Relaxed structures from a DFT study of an adlayer of CHC on Mo(110)

They can include metastable forms and reference structures, such as a clean host or a free molecule. Learned potentials proposed many of the starting structures, and made any amorphous part.

A slab (C18H9Mo64), relaxed in rev-vdW-DF2 with the first 32 atoms held:
91
Lattice="10.9074 0 0 -3.6358 10.2836 0 0 0 25" pbc="T T F"
Mo 0 0 6
Mo 2.727 0 6
Mo 5.454 0 6
Mo 8.181 0 6
Mo -0.909 2.571 6
Mo 1.818 2.571 6
Mo 4.545 2.571 6
Mo 7.272 2.571 6
Mo -1.818 5.142 6
Mo 0.909 5.142 6
Mo 3.636 5.142 6
Mo 6.363 5.142 6
Mo -2.727 7.713 6
Mo 0 7.713 6
Mo 2.727 7.713 6
Mo 5.454 7.713 6
Mo 0.909 1.285 8.226
Mo 3.636 1.285 8.226
Mo 6.363 1.285 8.226
Mo 9.089 1.285 8.226
Mo 0 3.856 8.226
Mo 2.727 3.856 8.226
Mo 5.454 3.856 8.226
Mo 8.181 3.856 8.226
Mo -0.909 6.427 8.226
Mo 1.818 6.427 8.226
Mo 4.545 6.427 8.226
Mo 7.272 6.427 8.226
Mo -1.818 8.998 8.226
Mo 0.909 8.998 8.226
Mo 3.636 8.998 8.226
Mo 6.363 8.998 8.226
Mo -0.884 10.236 10.349
Mo 8.159 0.053 10.441
Mo -0.907 2.59 10.446
Mo 4.561 2.554 10.373
Mo 7.271 2.6 10.428
Mo 6.369 5.164 10.367
Mo 8.174 7.693 10.386
Mo 1.826 2.558 10.484
Mo -1.81 5.128 10.534
Mo 0.896 5.129 10.499
Mo 3.609 5.171 10.483
Mo -0.002 7.672 10.504
Mo 2.7 7.726 10.451
Mo 5.431 7.755 10.546
Mo 1.828 10.25 10.533
Mo -3.625 10.273 10.477
Mo 5.563 4.178 12.533
Mo 3.598 1.044 12.601
Mo 1.003 1.127 12.622
Mo 2.95 3.757 12.601
Mo -1.758 8.891 12.633
Mo 9.108 1.405 12.655
Mo 6.224 1.565 12.707
Mo 7.267 6.517 12.686
Mo 6.358 9.15 12.715
Mo 1.687 6.094 12.823
Mo -0.963 6.369 12.777
Mo 4.343 6.654 12.778
Mo 3.743 9.38 12.849
Mo 8.123 3.893 12.858
Mo 1.093 8.736 12.891
Mo 0.095 3.693 13.008
C 4.442 2.73 13.688
C 2.882 7.659 13.828
C 5.628 5.795 13.967
C 7.547 8.216 13.974
C -0.276 9.668 13.954
C 7.643 0.655 14.055
C -0.273 2.046 14.079
C -1.463 4.65 14.147
C 2.285 0.215 14.223
C 1.557 4.292 14.211
C 10.447 0.717 14.261
C 7.73 2.009 14.295
C 6.7 4.978 14.276
C -2.303 7.399 14.278
C 4.919 1.683 14.369
C 2.672 4.893 14.54
C -0.426 5.334 14.634
C 2.338 8.666 14.556
H 10.424 0.114 15.172
H 1.92 0.43 15.236
H 7.767 2.48 15.283
H 7.013 4.787 15.31
H -2.017 7.126 15.301
H 4.908 1.263 15.374
H 3.325 5.149 15.365
H 0.003 5.493 15.621
H 2.399 9.023 15.582
